Relaxed surfaces of BiTaO4 (Pnna)

Miller indices refer to the conventional cell with roughly a = 5.6 Å, b = 11.8 Å, c = 5.0 Å. A slab's termination, or an adsorbate's site, needn't be the most stable one. Unless it was free, the lattice is the bulk crystal's, which may come from another functional.

A (010) slab with OH added as an adsorbate (Bi4HO17Ta4, net moment 1 μB), relaxed in HSE06+D4 with the first 17 atoms held:
26
Lattice="4.9846 0 0 0 5.6595 0 0 0 26.7012" pbc="T T F"
Bi 4.008 4.528 6.874
O 3.192 2.586 7.286
O 2.143 5.216 7.423
O 4.774 0.584 8.457
O 0.085 3.673 8.557
Ta 3.746 2.092 9.027
Ta 1.398 5.025 9.196
O 2.314 1.022 9.764
O 2.629 3.744 9.765
O 4.604 2.357 10.852
O 0.525 5.165 11
Bi 1.062 1.441 12.119
Bi 3.922 4.219 12.082
O 4.46 0.494 13.201
O 0.38 3.302 13.35
O 2.355 1.916 14.436
O 2.67 4.638 14.437
Ta 3.587 0.559 15.04
Ta 1.218 3.576 15.135
O 0.186 5.069 15.549
O 4.697 2.224 15.552
O 2.99 0.46 16.831
O 1.716 3.135 16.913
H 4.265 3.164 17.941
Bi 2.213 1.688 18.267
O 4.035 2.592 18.685
